Relaxed structures: C2/c Li3TaO4(001) on Pm-3m RbMnF3(100)

1 cell of Li3TaO4(001) on 1 of RbMnF3(100), with [110] along [011]; the film is strained by −0.4% and −0.7% in the plane and +0.7% along its normal. The learned potential PET-MAD placed the film on the substrate, for up to three pairs of terminations. DFT then relaxed up to 6 Å on each side of the interface, with the rest of the substrate held and the rest of the film rigid, and the same atoms of each slab alone.

The interface (30 F, 30 Li, 10 Mn, 40 O, 10 Rb and 10 Ta atoms), relaxed in r2SCAN+rVV10:
130
Lattice="5.9398 0 0 0 5.9398 0 0 0 53.76" pbc="T T F"
Rb 2.974 0.003 7.222
F 5.937 0.001 7.167
Rb -0.001 2.969 7.223
F 2.97 2.969 7.168
F 1.486 1.484 9.148
F 4.454 1.485 9.149
Mn 2.968 2.968 9.128
F 1.483 4.454 9.147
F 4.457 4.453 9.149
Mn 5.939 5.938 9.129
F 2.97 2.97 11.147
F 0 5.939 11.146
Rb 2.969 0.001 11.169
Rb 5.939 2.97 11.171
Mn 0 0 13.149
F 1.485 1.485 13.149
F 4.455 1.485 13.149
Mn 2.97 2.97 13.149
F 1.485 4.455 13.149
F 4.455 4.455 13.149
F 0 0 15.249
Rb 2.97 0 15.249
Rb 0 2.97 15.249
F 2.97 2.97 15.249
Mn 0 0 17.349
F 1.485 1.485 17.349
F 4.455 1.485 17.349
Mn 2.97 2.97 17.349
F 1.485 4.455 17.349
F 4.455 4.455 17.349
F 0 0 19.45
Rb 2.97 0 19.45
Rb 0 2.97 19.45
F 2.97 2.97 19.45
Mn 5.939 0 21.508
F 1.482 1.483 21.509
F 4.452 1.488 21.527
Mn 2.969 2.97 21.511
F 1.486 4.452 21.507
F 4.456 4.458 21.511
Rb 0.006 2.976 23.603
F 2.952 2.986 23.57
F 0.018 5.925 23.566
Rb 2.959 5.934 23.598
Mn 5.881 0.049 25.614
F 1.478 1.493 25.596
Mn 3.029 2.923 25.624
F 4.455 4.453 25.588
F 4.434 1.466 25.683
F 1.481 4.454 25.716
Li 1.496 1.519 27.646
Li 4.333 1.32 27.729
O 2.848 3.09 27.662
Li 4.486 4.465 27.73
O 0.107 5.835 27.651
O 0.076 3.077 27.922
Ta 1.594 4.583 27.893
O 2.909 5.894 27.873
O 4.499 1.512 29.783
Ta 5.901 2.744 29.838
Li 2.963 2.852 29.795
O 1.423 4.397 29.783
Li 2.969 0.247 29.865
O 1.408 1.544 29.905
Li 5.894 5.913 29.899
O 4.543 4.366 29.955
O 5.854 3.055 31.815
Li 1.459 4.447 31.84
Li 1.694 1.488 31.91
Ta 4.248 4.45 31.919
O 3.021 5.872 31.865
Li 4.354 1.474 32.028
O 3.012 3.032 31.961
O 5.838 5.865 32.018
O 1.41 1.422 33.932
Li 0.084 2.964 33.898
O 4.549 4.517 33.885
Li 2.72 2.952 33.992
O 1.438 4.522 34.038
Ta 0.194 5.927 33.983
Li 2.977 0.004 34.089
O 4.517 1.38 34.09
O 5.845 0.076 35.955
O 3.013 2.887 36.003
Li 4.448 4.46 35.958
Li 1.485 1.565 36.144
Ta 4.454 1.677 36.061
O 5.854 2.928 36.106
Li 1.475 4.199 36.053
O 3.04 0.076 36.161
O 4.375 1.389 38.027
Li 5.931 5.837 38.042
Li 0.003 3.203 38.135
O 1.568 4.473 38.085
Ta 2.963 5.728 38.127
O 1.568 1.388 38.233
Li 2.97 2.945 38.233
O 4.405 4.52 38.184
O 2.897 0.085 40.098
Li 4.436 1.459 40.101
O 0.036 2.878 40.147
Ta 1.28 1.474 40.205
Li 4.699 4.449 40.196
O 0.068 0.038 40.257
O 2.867 2.888 40.305
Li 1.397 4.44 40.292
O 1.576 1.535 42.165
O 4.411 4.374 42.212
Li 3.063 5.93 42.155
O 4.388 1.529 42.321
Li 0.015 2.974 42.331
Ta 3.17 2.963 42.27
Li 5.716 5.908 42.281
O 1.564 4.335 42.374
Li 1.498 1.484 44.178
O 2.888 3.039 44.234
Li 4.426 1.196 44.335
O 0.057 5.835 44.281
O 0.074 2.963 44.419
Li 4.454 4.539 44.418
Ta 1.52 4.65 44.377
O 2.901 5.906 44.413
Ta 5.84 2.739 46.307
O 1.429 4.357 46.279
O 4.513 1.416 46.365
Li 2.854 0.363 46.494
Li 2.959 3.018 46.558
Li 5.788 5.781 46.587
O 1.386 1.657 46.799
O 4.679 4.165 46.764

The strained slab of C2/c Li3TaO4(001) alone (30 Li, 40 O and 10 Ta atoms), relaxed in r2SCAN+rVV10:
80
Lattice="5.9398 0 0 0 5.9398 0 0 0 33.6" pbc="T T F"
O 0.297 5.705 7.027
O 2.705 3.048 7.126
Li 1.362 1.502 7.232
Li 4.056 1.627 7.422
Li 4.63 4.657 7.367
Ta 1.673 4.565 7.608
O 3.017 5.866 7.577
O 0.002 3.062 7.659
O 4.452 1.548 9.54
O 1.444 4.39 9.503
Li 3.004 0.224 9.595
Ta 5.869 2.759 9.554
O 1.366 1.535 9.664
Li 2.891 2.834 9.687
O 4.56 4.409 9.73
Li 0.02 5.921 9.768
O 5.849 3.068 11.57
Li 1.463 4.431 11.624
O 3.026 5.877 11.638
Li 1.662 1.485 11.678
O 3.005 3.041 11.728
Ta 4.257 4.454 11.691
Li 4.351 1.487 11.801
O 5.848 5.879 11.794
O 1.413 1.43 13.706
Li 0.088 2.972 13.672
O 4.553 4.525 13.659
Li 2.724 2.96 13.766
O 1.441 4.53 13.812
Ta 0.198 5.935 13.757
Li 2.981 0.012 13.863
O 4.521 1.388 13.864
O 5.849 0.084 15.729
Li 4.452 4.468 15.732
Ta 4.457 1.685 15.835
O 3.017 2.894 15.777
Li 1.478 4.207 15.827
O 3.043 0.084 15.935
Li 1.488 1.573 15.918
O 5.857 2.936 15.88
O 4.379 1.397 17.801
Li 5.935 5.845 17.816
Li 0.006 3.211 17.909
O 1.571 4.481 17.859
Ta 2.967 5.736 17.901
O 1.572 1.396 18.007
Li 2.973 2.953 18.007
O 4.409 4.528 17.958
O 2.9 0.093 19.872
Li 4.44 1.467 19.875
O 0.039 2.886 19.921
O 0.072 0.046 20.031
Ta 1.284 1.482 19.979
Li 4.702 4.457 19.97
O 2.871 2.896 20.079
Li 1.401 4.448 20.066
O 1.579 1.543 21.939
Li 3.067 5.938 21.929
Ta 3.174 2.971 22.044
O 4.415 4.382 21.986
O 4.392 1.537 22.095
Li 0.018 2.982 22.105
O 1.568 4.343 22.148
Li 5.719 5.916 22.055
Li 1.501 1.492 23.951
O 2.892 3.047 24.008
Li 4.429 1.204 24.109
O 0.06 5.843 24.055
O 0.077 2.971 24.193
Li 4.458 4.547 24.192
Ta 1.524 4.658 24.151
O 2.905 5.914 24.187
O 4.516 1.424 26.139
Ta 5.843 2.747 26.081
O 1.432 4.365 26.053
Li 2.858 0.371 26.268
Li 2.962 3.026 26.332
Li 5.792 5.789 26.361
O 4.683 4.173 26.538
O 1.389 1.665 26.573

The interface (30 F, 30 Li, 10 Mn, 40 O, 10 Rb and 10 Ta atoms), relaxed in r2SCAN+rVV10:
130
Lattice="5.9398 0 0 0 5.9398 0 0 0 53.76" pbc="T T F"
F 5.937 0.001 7.142
F 2.97 2.969 7.143
Rb 2.974 0.003 7.197
Rb -0.001 2.969 7.198
F 1.486 1.484 9.123
F 4.454 1.485 9.124
Mn 2.968 2.968 9.104
F 1.483 4.454 9.122
F 4.457 4.453 9.124
Mn 5.939 5.938 9.104
Rb 2.969 0.001 11.144
F 2.97 2.97 11.122
Rb 5.939 2.97 11.146
F 0 5.939 11.121
Mn 0 0 13.124
F 1.485 1.485 13.124
F 4.455 1.485 13.124
Mn 2.97 2.97 13.124
F 1.485 4.455 13.124
F 4.455 4.455 13.124
F 0 0 15.225
Rb 2.97 0 15.225
Rb 0 2.97 15.225
F 2.97 2.97 15.225
Mn 0 0 17.325
F 1.485 1.485 17.325
F 4.455 1.485 17.325
Mn 2.97 2.97 17.325
F 1.485 4.455 17.325
F 4.455 4.455 17.325
F 0 0 19.425
Rb 2.97 0 19.425
Rb 0 2.97 19.425
F 2.97 2.97 19.425
Mn 0 0.001 21.486
F 1.488 1.488 21.502
F 4.458 1.484 21.486
Mn 2.97 2.971 21.483
F 1.483 4.458 21.485
F 4.452 4.454 21.482
F 2.987 2.989 23.541
F 5.926 5.923 23.546
Rb 5.934 2.98 23.573
Rb 2.976 5.934 23.578
Mn 0.051 0.059 25.6
F 4.453 1.483 25.564
Mn 2.922 2.913 25.588
F 1.492 4.463 25.571
F 1.468 1.506 25.657
F 4.456 4.457 25.691
O 3.081 3.083 27.625
Li 1.516 4.443 27.629
O 5.828 5.822 27.637
Li 4.462 1.449 27.695
Li 1.364 1.645 27.705
O 5.892 3.025 27.848
Ta 4.57 4.328 27.867
O 3.078 5.859 27.897
Ta 2.752 0.043 29.814
Li 5.93 0.05 29.759
O 1.519 1.444 29.757
Li 0.266 2.982 29.838
O 4.396 4.511 29.759
O 4.355 1.416 29.928
Li 2.877 2.981 29.887
O 1.544 4.541 29.88
O 3.064 0.083 31.79
O 5.889 2.908 31.84
Li 4.537 4.466 31.821
O 5.886 0.075 31.938
Ta 4.651 1.492 31.892
Li 1.259 4.455 31.887
Li 1.497 1.5 32
O 3.046 2.889 31.996
Li 2.969 0.02 33.864
O 4.366 1.576 33.862
O 1.534 4.387 33.909
Li 0.005 3.065 34.05
Ta 2.975 3.177 33.967
O 4.374 4.429 34.012
Li 5.936 5.7 33.959
O 1.561 1.576 34.067
Li 4.452 1.398 35.948
O 2.896 2.89 35.933
O 0.088 0.034 35.991
Ta 1.484 1.289 36.033
Li 4.464 4.704 36.041
O 2.926 0.081 36.09
O 0.089 2.888 36.139
Li 1.491 4.446 36.139
O 1.418 1.586 38.004
Li 2.957 2.959 38.007
Li 3.22 0.009 38.102
Ta 5.741 2.974 38.111
O 4.496 4.379 38.053
Li 5.858 0 38.198
O 4.529 1.539 38.163
O 1.388 4.388 38.211
Li 1.577 1.492 40.092
O 0.102 3.045 40.08
O 2.903 5.89 40.127
Li 4.213 1.48 40.186
O 2.931 3.051 40.232
Ta 1.687 4.456 40.177
Li 4.47 4.472 40.283
O 0.071 5.848 40.285
Li 0.002 2.99 42.142
O 1.401 4.532 42.141
Ta 5.932 0.204 42.249
O 4.52 1.443 42.191
Li 2.976 0.096 42.31
O 1.418 1.436 42.301
Li 2.989 2.746 42.26
O 4.539 4.562 42.359
Li 1.549 4.337 44.127
O 5.858 5.87 44.214
Li 1.467 1.747 44.332
O 3.089 3.02 44.273
Li 4.474 1.485 44.398
O 5.938 3.032 44.394
Ta 4.524 4.249 44.367
O 2.992 5.858 44.411
Ta 2.772 0.104 46.302
O 4.438 4.543 46.266
O 1.451 1.431 46.353
Li 5.787 0.175 46.535
Li 0.395 3.116 46.487
Li 3.059 2.982 46.618
O 4.192 1.271 46.765
O 1.729 4.549 46.827

The strained slab of C2/c Li3TaO4(001) alone (30 Li, 40 O and 10 Ta atoms), relaxed in r2SCAN+rVV10:
80
Lattice="5.9398 0 0 0 5.9398 0 0 0 33.6" pbc="T T F"
O 3.062 3.22 7.044
O 5.725 5.671 7.077
Li 1.497 4.547 7.219
Li 4.634 1.335 7.317
Li 1.628 1.877 7.366
O 5.877 2.937 7.51
Ta 4.557 4.265 7.559
O 3.065 5.922 7.597
Li 5.933 0.004 9.514
Ta 2.761 0.068 9.494
O 1.545 1.481 9.469
Li 0.25 2.956 9.53
O 4.383 4.481 9.451
O 1.536 4.571 9.592
O 4.386 1.405 9.652
Li 2.86 3.034 9.735
O 3.076 0.086 11.501
Ta 4.659 1.48 11.617
O 5.892 2.903 11.567
Li 1.265 4.466 11.61
Li 4.538 4.464 11.554
O 5.898 0.067 11.668
Li 1.506 1.488 11.731
O 3.052 2.892 11.723
Li 2.975 0.019 13.59
O 4.371 1.575 13.588
O 1.539 4.386 13.636
Ta 2.98 3.176 13.694
O 4.38 4.428 13.739
Li 0.001 5.699 13.686
O 1.566 1.575 13.794
Li 0.011 3.064 13.776
O 0.094 0.032 15.717
Li 4.457 1.397 15.675
O 2.901 2.889 15.66
O 2.931 0.079 15.817
Ta 1.49 1.288 15.76
Li 4.469 4.702 15.767
O 0.095 2.887 15.866
Li 1.496 4.444 15.866
O 1.423 1.585 17.731
Li 2.963 2.958 17.733
Li 3.225 0.008 17.829
Ta 5.746 2.973 17.838
O 4.502 4.377 17.78
O 4.534 1.538 17.89
O 1.393 4.387 17.937
Li 5.863 5.939 17.924
Li 1.583 1.491 19.819
O 0.108 3.044 19.806
Li 4.218 1.479 19.913
Ta 1.692 4.454 19.904
O 2.908 5.888 19.853
O 2.936 3.05 19.959
Li 4.475 4.47 20.01
O 0.076 5.847 20.011
O 4.525 1.441 21.918
Li 0.007 2.988 21.869
O 1.406 4.531 21.868
Li 2.981 0.095 22.037
Ta 5.937 0.203 21.976
O 1.423 1.434 22.028
Li 2.994 2.745 21.987
O 4.544 4.561 22.085
Li 1.554 4.336 23.854
O 5.864 5.869 23.941
O 3.094 3.019 24
Li 4.48 1.483 24.124
Li 1.472 1.745 24.059
O 0.003 3.031 24.121
Ta 4.529 4.248 24.094
O 2.998 5.857 24.138
Ta 2.777 0.103 26.028
O 4.444 4.542 25.993
O 1.456 1.43 26.08
Li 0.4 3.114 26.213
Li 5.792 0.174 26.262
Li 3.065 2.981 26.345
O 4.197 1.27 26.491
O 1.734 4.548 26.553

The interface (30 F, 30 Li, 10 Mn, 40 O, 10 Rb and 10 Ta atoms), relaxed in r2SCAN+rVV10:
130
Lattice="5.9398 0 0 0 5.9398 0 0 0 53.76" pbc="T T F"
F 4.606 1.336 7
F 1.64 1.644 7
F 4.3 4.301 7
F 1.327 4.615 6.999
Mn 2.978 2.962 7.11
Mn 5.931 5.936 7.109
Rb 2.966 0 9.021
Rb 0.004 2.971 9.021
F 5.935 0 9.112
F 2.972 2.969 9.113
F 1.486 1.484 11.092
F 4.451 1.486 11.094
Mn 2.969 2.968 11.107
F 1.484 4.454 11.092
F 4.456 4.455 11.094
Mn 5.937 5.938 11.107
F 0 0 13.099
Rb 2.97 0 13.099
Rb 0 2.97 13.099
F 2.97 2.97 13.099
Mn 0 0 15.199
F 1.485 1.485 15.199
F 4.455 1.485 15.199
Mn 2.97 2.97 15.199
F 1.485 4.455 15.199
F 4.455 4.455 15.199
F 0 0 17.299
Rb 2.97 0 17.299
Rb 0 2.97 17.299
F 2.97 2.97 17.299
Mn 0 0 19.399
F 1.485 1.485 19.399
F 4.455 1.485 19.399
Mn 2.97 2.97 19.399
F 1.485 4.455 19.399
F 4.455 4.455 19.399
F 0.001 0.003 21.501
F 2.964 2.966 21.511
Rb 5.937 2.97 21.494
Rb 2.968 5.939 21.497
Mn 5.938 0.002 23.612
F 1.468 1.472 23.608
F 4.462 1.471 23.586
Mn 2.963 2.966 23.637
F 1.469 4.467 23.586
F 4.463 4.467 23.585
Rb 5.909 2.992 25.579
Rb 2.987 5.911 25.615
F 2.975 2.982 25.677
F 5.929 5.931 25.811
Li 2.929 2.962 27.652
O 4.596 1.385 27.86
O 1.332 4.552 27.858
Ta 0.108 0.107 27.993
O 1.454 1.439 27.985
O 4.493 4.56 28.102
Li 0.186 2.955 28.236
Li 3.024 0.256 28.316
O 5.897 5.891 29.93
O 3.034 3.035 30.033
Ta 4.426 4.263 30.043
Li 1.488 4.41 29.975
Li 4.507 1.485 30.091
Li 1.534 1.737 30.083
O 5.884 3.056 30.133
O 3.079 5.899 30.182
Li 0.003 0.026 32.033
O 4.398 4.582 32.023
O 1.564 1.447 32.088
Li 0.244 3.013 32.132
Ta 2.794 0.028 32.157
O 4.388 1.442 32.247
Li 2.905 2.992 32.231
O 1.557 4.555 32.194
O 3.099 0.098 34.111
Li 4.574 4.484 34.123
Ta 4.684 1.508 34.208
O 5.899 2.942 34.158
Li 1.27 4.473 34.217
O 5.927 0.103 34.263
Li 1.527 1.524 34.314
O 3.067 2.9 34.316
Li 2.998 0.04 36.183
O 4.395 1.596 36.181
O 1.563 4.407 36.228
Ta 3.003 3.197 36.286
O 4.403 4.449 36.332
Li 0.025 5.72 36.279
O 1.59 1.596 36.386
Li 0.034 3.085 36.369
O 0.117 0.053 38.31
Li 4.481 1.418 38.267
O 2.925 2.91 38.252
O 2.955 0.1 38.41
Ta 1.513 1.309 38.352
Li 4.492 4.723 38.36
O 0.118 2.908 38.459
Li 1.52 4.465 38.458
O 1.447 1.606 40.323
Li 2.986 2.979 40.326
Li 3.249 0.029 40.422
Ta 5.77 2.994 40.431
O 4.525 4.398 40.373
Li 5.887 0.02 40.517
O 4.558 1.559 40.483
O 1.417 4.408 40.53
Li 1.613 1.51 42.38
O 0.126 3.056 42.391
O 2.961 5.894 42.438
Li 4.265 1.489 42.507
O 2.938 3.049 42.547
Ta 1.72 4.484 42.495
Li 4.504 4.494 42.557
O 0.114 5.855 42.6
Li 0.047 3.005 44.403
O 4.546 1.415 44.506
O 1.438 4.56 44.459
Li 3.004 0.12 44.644
Ta 0.07 0.231 44.602
O 1.451 1.487 44.638
Li 2.975 2.716 44.561
O 4.563 4.484 44.644
Ta 4.389 4.259 46.532
O 5.918 5.878 46.504
O 3.062 2.937 46.59
Li 1.404 1.883 46.719
Li 4.338 1.361 46.813
Li 1.508 4.539 46.784
O 5.875 3.177 47.025
O 3.229 5.686 46.989
